Relaxed structures: In0.3125Ga0.6875As0.25Sb0.75/Al0.0625Ga0.9375As0.0625Sb0.9375 on GaSb(001)

Each layer is strained to the substrate's lattice, and an alloy is one quasirandom cell.

A superlattice of the two layers (Al2As8Ga37In9Sb40), relaxed in r2SCAN:
96
Lattice="8.6394 0 0 0 8.6394 0 0 0 36.6272" pbc="T T T"
Ga 8.595 4.241 0.599
In 8.612 0.064 0.748
Ga 4.364 4.337 0.709
Ga 4.343 8.622 0.801
As 2.255 0.011 2.123
Sb 2.131 4.307 2.086
As 6.382 8.562 2.236
Sb 6.508 4.4 2.251
In 2.215 2.072 3.725
In 2.153 6.571 3.709
In 6.438 2.042 3.786
Ga 6.466 6.618 3.771
Sb 0.034 2.011 5.415
Sb 4.369 6.523 5.4
Sb 8.57 6.631 5.381
Sb 4.298 2.135 5.535
In 8.625 4.316 6.937
Ga 4.327 4.361 6.919
Ga 4.236 8.616 7.035
Ga 0.101 0.008 7.086
As 2.194 0.005 8.487
Sb 6.463 0.01 8.489
Sb 2.27 4.321 8.534
Sb 6.361 4.298 8.557
Ga 2.201 6.599 9.902
Ga 2.281 2.05 9.987
Ga 6.446 6.501 9.985
Ga 6.338 2.122 10.065
Sb 8.634 2.178 11.407
Sb 0.023 6.458 11.384
As 4.309 2.071 11.512
Sb 4.301 6.531 11.492
Ga 4.308 4.214 12.812
Ga 0.005 4.329 12.895
Ga 4.325 0.057 13.047
In 8.612 8.624 13.127
Sb 2.184 4.299 14.353
Sb 6.447 4.39 14.379
As 2.275 0.019 14.452
As 6.347 8.568 14.532
In 2.189 2.092 16.034
In 6.451 2.105 16.005
In 2.224 6.548 16
Ga 6.396 6.546 15.973
Sb 8.536 6.503 17.548
Sb 8.631 2.143 17.709
Sb 4.407 6.491 17.725
Sb 4.33 2.155 17.779
Ga 8.615 4.364 19.121
Al 8.614 8.6 19.183
Ga 4.343 0.004 19.279
Ga 4.338 4.321 19.255
Sb 2.115 4.334 20.697
Sb 6.522 4.311 20.742
Sb 2.133 8.629 20.733
Sb 6.507 0.01 20.784
Ga 2.147 6.471 22.236
Ga 6.495 6.468 22.249
Ga 2.054 2.171 22.259
Ga 6.591 2.171 22.312
As 0.014 2.164 23.733
Sb 4.311 2.169 23.709
Sb 4.318 6.471 23.736
Sb 0.005 6.475 23.761
Ga 4.318 0.009 25.231
Ga 0.006 0.105 25.168
Ga 0.005 4.215 25.176
Ga 4.318 4.31 25.24
Sb 2.148 0.02 26.727
Sb 6.496 0.022 26.723
Sb 2.151 4.299 26.729
Sb 6.492 4.297 26.725
Ga 2.147 6.477 28.232
Ga 6.498 6.477 28.233
Ga 2.165 2.161 28.263
Ga 6.48 2.16 28.265
Sb 0.005 2.171 29.775
Sb 4.32 2.155 29.773
Sb 0.006 6.469 29.773
Sb 4.318 6.485 29.771
Al 0.01 0.002 31.292
Ga 4.316 0.018 31.316
Ga 0.005 4.319 31.306
Ga 4.317 4.303 31.293
Sb 6.49 0.024 32.819
Sb 2.166 4.297 32.834
Sb 6.476 4.303 32.813
Sb 2.156 0.032 32.852
Ga 2.184 6.479 34.309
Ga 6.459 6.483 34.287
Ga 2.085 2.172 34.438
Ga 6.562 2.164 34.383
As 8.612 2.217 35.803
Sb 8.63 6.419 35.756
Sb 4.333 6.499 35.841
Sb 4.356 2.144 35.885
